Relaxed crystal structures

CsMn4NCl6 (F-43m), relaxed in r2SCAN+U+rVV10:
{"group": "F-43m", "cell": {"a": 10.544}, "sites": [["Cs", "4b", 0.5, 0.5, 0.5], ["N", "4a", 0, 0, 0], ["Mn", "16e", 0.1084, 0.1084, 0.1084], ["Cl", "24g", 0.9956, 0.25, 0.25]]}

CsMn4NCl6 (Pm), relaxed in r2SCAN+U+rVV10:
{"group": "Pm", "cell": {"a": 6.059, "b": 7.564, "c": 6.421, "beta": 89.54}, "sites": [["Cs", "1a", 0, 0, 0], ["Mn", "1b", 0.1542, 0.5, 0.6317], ["Mn", "1b", 0.5858, 0.5, 0.9376], ["Mn", "2c", 0.5806, 0.2804, 0.5088], ["N", "1b", 0.4802, 0.5, 0.6469], ["Cl", "1a", 0.483, 0, 0.6687], ["Cl", "1b", 0.9886, 0.5, 0.9827], ["Cl", "2c", 0.4924, 0.2421, 0.1447], ["Cl", "2c", 0.9798, 0.2385, 0.493]]}

Mn2NCl (Pna21), relaxed in r2SCAN+U+rVV10:
{"group": "Pna2_1", "cell": {"a": 6.247, "b": 7.617, "c": 5.964}, "sites": [["N", "4a", 0.0758, 0.126, 0], ["Mn", "4a", 0.0487, 0.067, 0.3218], ["Mn", "4a", 0.3774, 0.1787, 0.9283], ["Cl", "4a", 0.4328, 0.1259, 0.4937]]}

Sr2Mn2NCl5 (P-421m), relaxed in r2SCAN+U+rVV10:
{"group": "P-42_1m", "cell": {"a": 4.976, "c": 19.355}, "sites": [["N", "2c", 0, 0.5, 0.0043], ["Mn", "4e", 0.2562, 0.7562, 0.0452], ["Cl", "4d", 0, 0, 0.1439], ["Cl", "4d", 0, 0, 0.3217], ["Cl", "2b", 0, 0, 0.5], ["Sr", "2c", 0, 0.5, 0.233], ["Sr", "2c", 0, 0.5, 0.5892]]}

Sr4Mn2NCl9 (P-421m), relaxed in r2SCAN+U+rVV10:
{"group": "P-42_1m", "cell": {"a": 4.951, "c": 33.276}, "sites": [["N", "2c", 0, 0.5, 0.0025], ["Mn", "4e", 0.2563, 0.7563, 0.0267], ["Cl", "4d", 0, 0, 0.0843], ["Cl", "4d", 0, 0, 0.188], ["Cl", "4d", 0, 0, 0.2919], ["Cl", "4d", 0, 0, 0.396], ["Cl", "2b", 0, 0, 0.5], ["Sr", "2c", 0, 0.5, 0.1362], ["Sr", "2c", 0, 0.5, 0.7601], ["Sr", "2c", 0, 0.5, 0.344], ["Sr", "2c", 0, 0.5, 0.552]]}

Sr2Mn2NCl5 (P-421m), relaxed in r2SCANh:
{"group": "P-42_1m", "cell": {"a": 4.995, "c": 19.376}, "sites": [["N", "2c", 0, 0.5, 0.0039], ["Mn", "4e", 0.2555, 0.7555, 0.0431], ["Cl", "4d", 0, 0, 0.1418], ["Cl", "4d", 0, 0, 0.3207], ["Cl", "2b", 0, 0, 0.5], ["Sr", "2c", 0, 0.5, 0.2315], ["Sr", "2c", 0, 0.5, 0.5897]]}

Sr4Mn2NCl9 (I-42m), relaxed in r2SCAN+U+rVV10:
{"group": "I-42m", "cell": {"a": 4.95, "c": 66.602}, "sites": [["N", "2a", 0, 0, 0], ["N", "2b", 0, 0, 0.5], ["Mn", "8i", 0.2511, 0.2511, 0.0134], ["Cl", "8h", 0, 0.5, 0.0422], ["Cl", "8h", 0, 0.5, 0.0941], ["Cl", "8h", 0, 0.5, 0.146], ["Cl", "8h", 0, 0.5, 0.198], ["Cl", "4d", 0, 0.5, 0.25], ["Sr", "4e", 0, 0, 0.0682], ["Sr", "4e", 0, 0, 0.172], ["Sr", "4e", 0, 0, 0.276], ["Sr", "4e", 0, 0, 0.38]]}

Sr4Mn2NCl9 (P-421m), relaxed in r2SCAN+U+rVV10:
{"group": "P-42_1m", "cell": {"a": 4.952, "c": 66.573}, "sites": [["Cl", "2a", 0, 0, 0], ["Mn", "4e", 0.2473, 0.7473, 0.0286], ["Mn", "4e", 0.2462, 0.7462, 0.9446], ["N", "2c", 0, 0.5, 0.0427], ["N", "2c", 0, 0.5, 0.9586], ["Cl", "4d", 0, 0, 0.0841], ["Cl", "4d", 0, 0, 0.136], ["Cl", "4d", 0, 0, 0.1879], ["Cl", "4d", 0, 0, 0.2399], ["Cl", "4d", 0, 0, 0.2919], ["Cl", "4d", 0, 0, 0.3439], ["Cl", "4d", 0, 0, 0.396], ["Cl", "4d", 0, 0, 0.448], ["Cl", "2b", 0, 0, 0.5], ["Sr", "2c", 0, 0.5, 0.1101], ["Sr", "2c", 0, 0.5, 0.8381], ["Sr", "2c", 0, 0.5, 0.2139], ["Sr", "2c", 0, 0.5, 0.7341], ["Sr", "2c", 0, 0.5, 0.3179], ["Sr", "2c", 0, 0.5, 0.63], ["Sr", "2c", 0, 0.5, 0.422], ["Sr", "2c", 0, 0.5, 0.526]]}
